Relaxed structures from a DFT study of the hcp Ru(0001) / 7 atomic planes of Ta-terminated rock-salt TaN(111) / 3 atomic planes of hcp Ru(0001) / fcc Cu(111) junction

They can include metastable forms and reference structures, such as a clean host or a free molecule. Learned potentials proposed many of the starting structures, and made any amorphous part.

One of the parted halves (N27Ru96Ta36), relaxed in r2SCAN with the first 24 atoms held:
159
Lattice="9.2423 0 0 -4.6212 8.0041 0 0 0 49" pbc="T T F"
Ru 3.081 0 6.5
Ru 7.702 0 6.5
Ru 0.77 1.334 6.5
Ru 5.391 1.334 6.5
Ru -1.54 2.668 6.5
Ru 3.081 2.668 6.5
Ru 0.77 4.002 6.5
Ru 5.391 4.002 6.5
Ru -1.54 5.336 6.5
Ru 3.081 5.336 6.5
Ru -3.851 6.67 6.5
Ru 0.77 6.67 6.5
Ru 0 0 8.647
Ru 4.621 0 8.647
Ru 2.311 1.334 8.647
Ru 6.932 1.334 8.647
Ru 0 2.668 8.647
Ru 4.621 2.668 8.647
Ru -2.311 4.002 8.647
Ru 2.311 4.002 8.647
Ru 0 5.336 8.647
Ru 4.621 5.336 8.647
Ru -2.311 6.67 8.647
Ru 2.311 6.67 8.647
Ru 3.077 -0.001 10.797
Ru 7.699 0.005 10.784
Ru 0.772 1.329 10.782
Ru 5.382 1.329 10.785
Ru 3.078 2.674 10.784
Ru 7.698 2.667 10.797
Ru 0.761 3.997 10.785
Ru 5.393 3.997 10.782
Ru -1.544 5.342 10.784
Ru 3.077 5.335 10.797
Ru 0.772 6.665 10.782
Ru 5.382 6.665 10.785
Ru 2.328 1.348 12.913
Ru 6.898 1.344 12.913
Ru -0.004 2.637 12.916
Ru 4.615 2.666 12.933
Ru -2.293 4.016 12.913
Ru 2.277 4.012 12.913
Ru -0.006 5.334 12.933
Ru 4.617 5.305 12.916
Ru -2.344 6.68 12.913
Ru 2.328 6.684 12.913
Ru -0.004 7.973 12.916
Ru 4.615 8.002 12.933
Ru 7.714 0.103 15.097
Ru 0.847 1.26 15.091
Ru 5.273 1.292 15.108
Ru 7.697 2.663 15.1
Ru 3.093 2.771 15.097
Ru 5.469 3.928 15.091
Ru 0.652 3.96 15.108
Ru 3.076 5.331 15.1
Ru -1.529 5.439 15.097
Ru 0.847 6.596 15.091
Ru 5.273 6.628 15.108
Ru -1.545 7.999 15.1
Ta 3.067 1.712 17.328
Ta -0.043 1.814 17.326
Ta 6.218 1.771 17.326
Ta -1.555 4.381 17.328
Ta 1.597 4.439 17.326
Ta 4.578 4.482 17.327
Ta 3.066 7.049 17.328
Ta -3.024 7.107 17.326
Ta -0.043 7.15 17.326
N 0.022 0.005 18.456
N 4.643 2.673 18.457
N 0.021 5.341 18.456
N 1.533 2.625 18.686
N 6.154 5.293 18.686
N 1.534 7.961 18.686
N 7.663 2.664 18.78
N 3.042 5.332 18.78
N -1.58 8 18.78
Ta 7.821 0.795 19.899
Ta 4.623 1.011 19.881
Ta 3.199 3.463 19.899
Ta 0.002 3.679 19.881
Ta -1.422 6.132 19.899
Ta 4.623 6.348 19.882
Ta 1.399 0.797 20.012
Ta 6.02 3.465 20.013
Ta 1.399 6.133 20.013
N 6.221 1.57 21.209
N 3.034 1.743 21.205
N -0.142 1.915 21.217
N 1.599 4.237 21.209
N -1.587 4.411 21.205
N 4.479 4.584 21.216
N -3.021 6.905 21.209
N 3.033 7.08 21.205
N -0.142 7.251 21.217
Ta 0.047 0.015 22.403
Ta 4.668 2.684 22.403
Ta 0.047 5.352 22.403
Ta 2.873 0.026 22.517
Ta 1.457 2.475 22.546
Ta 7.494 2.694 22.517
Ta 6.077 5.143 22.545
Ta 2.873 5.362 22.517
Ta 1.456 7.812 22.547
N 7.657 0.825 23.639
N 3.035 3.493 23.639
N -1.586 6.161 23.639
N 4.536 0.855 23.737
N -0.085 3.523 23.737
N 4.537 6.191 23.737
N 1.425 0.803 23.966
N 6.047 3.471 23.965
N 1.426 6.139 23.965
Ta -0.149 1.707 25.093
Ta 6.112 1.66 25.09
Ta 3 1.769 25.09
Ta 1.491 4.328 25.09
Ta -1.621 4.437 25.09
Ta 4.472 4.375 25.093
Ta -3.13 6.996 25.09
Ta -0.149 7.042 25.093
Ta 3 7.105 25.09
Ru 2.988 0.716 27.337
Ru 7.615 0.82 27.333
Ru 0.796 2.188 27.329
Ru 5.228 2.214 27.343
Ru -1.633 3.384 27.337
Ru 2.994 3.488 27.333
Ru 0.607 4.882 27.342
Ru 5.417 4.856 27.328
Ru 2.988 6.052 27.337
Ru -1.627 6.156 27.333
Ru -4.015 7.55 27.342
Ru 0.796 7.524 27.328
Ru 1.456 0.815 29.481
Ru 6.074 0.852 29.521
Ru -0.819 2.13 29.526
Ru 3.734 2.128 29.523
Ru 1.453 3.52 29.521
Ru 6.077 3.483 29.482
Ru -0.888 4.796 29.523
Ru 3.802 4.798 29.526
Ru -3.169 6.188 29.521
Ru 1.456 6.151 29.481
Ru -0.819 7.466 29.526
Ru 3.734 7.464 29.523
Ru 2.995 0.793 31.565
Ru 7.618 0.814 31.558
Ru 0.696 2.16 31.567
Ru 5.289 2.156 31.568
Ru -1.626 3.461 31.565
Ru 2.997 3.482 31.558
Ru 0.668 4.824 31.568
Ru 5.317 4.828 31.567
Ru 2.995 6.129 31.565
Ru -1.625 6.15 31.558
Ru -3.953 7.492 31.568
Ru 0.695 7.496 31.567

One of the parted halves (Cu65), relaxed in r2SCAN with the first 26 atoms held:
65
Lattice="9.2423 0 0 -4.6212 8.0041 0 0 0 49" pbc="T T F"
Cu 5.851 0.432 40.009
Cu 3.362 1.048 40.009
Cu 0.874 1.664 40.009
Cu 7.628 2.279 40.009
Cu 5.14 2.895 40.009
Cu 2.651 3.511 40.009
Cu 0.163 4.127 40.009
Cu -2.325 4.742 40.009
Cu 4.429 5.358 40.009
Cu 1.941 5.974 40.009
Cu -0.548 6.589 40.009
Cu -3.036 7.205 40.009
Cu 3.718 7.821 40.009
Cu 4.429 0.022 42.053
Cu 1.941 0.638 42.053
Cu -0.548 1.253 42.053
Cu 6.206 1.869 42.053
Cu 3.718 2.485 42.053
Cu 1.23 3.1 42.053
Cu -1.259 3.716 42.053
Cu 5.495 4.332 42.053
Cu 3.007 4.947 42.053
Cu 0.519 5.563 42.053
Cu -1.97 6.179 42.053
Cu 4.784 6.795 42.053
Cu 2.296 7.41 42.053
Cu 5.855 0.423 33.92
Cu 3.367 1.039 33.92
Cu 0.878 1.655 33.92
Cu 7.632 2.27 33.919
Cu 5.143 2.886 33.92
Cu 2.655 3.502 33.92
Cu 0.167 4.118 33.92
Cu -2.321 4.734 33.919
Cu 4.433 5.349 33.919
Cu 1.945 5.965 33.919
Cu -0.544 6.58 33.92
Cu -3.031 7.197 33.919
Cu 3.722 7.812 33.92
Cu 4.434 0.013 35.937
Cu 1.944 0.629 35.937
Cu -0.544 1.245 35.937
Cu 6.209 1.861 35.937
Cu 3.722 2.477 35.937
Cu 1.233 3.092 35.937
Cu -1.255 3.707 35.937
Cu 5.499 4.324 35.937
Cu 3.01 4.939 35.937
Cu 0.522 5.555 35.937
Cu -1.966 6.171 35.936
Cu 4.788 6.786 35.937
Cu 2.3 7.402 35.937
Cu 0.521 0.223 37.974
Cu 7.274 0.839 37.973
Cu 4.786 1.455 37.974
Cu 2.297 2.07 37.974
Cu -0.191 2.686 37.974
Cu 6.563 3.302 37.973
Cu 4.075 3.917 37.973
Cu 1.586 4.533 37.974
Cu -0.902 5.149 37.973
Cu 5.853 5.764 37.974
Cu 3.364 6.38 37.974
Cu 0.876 6.996 37.973
Cu -1.612 7.612 37.973
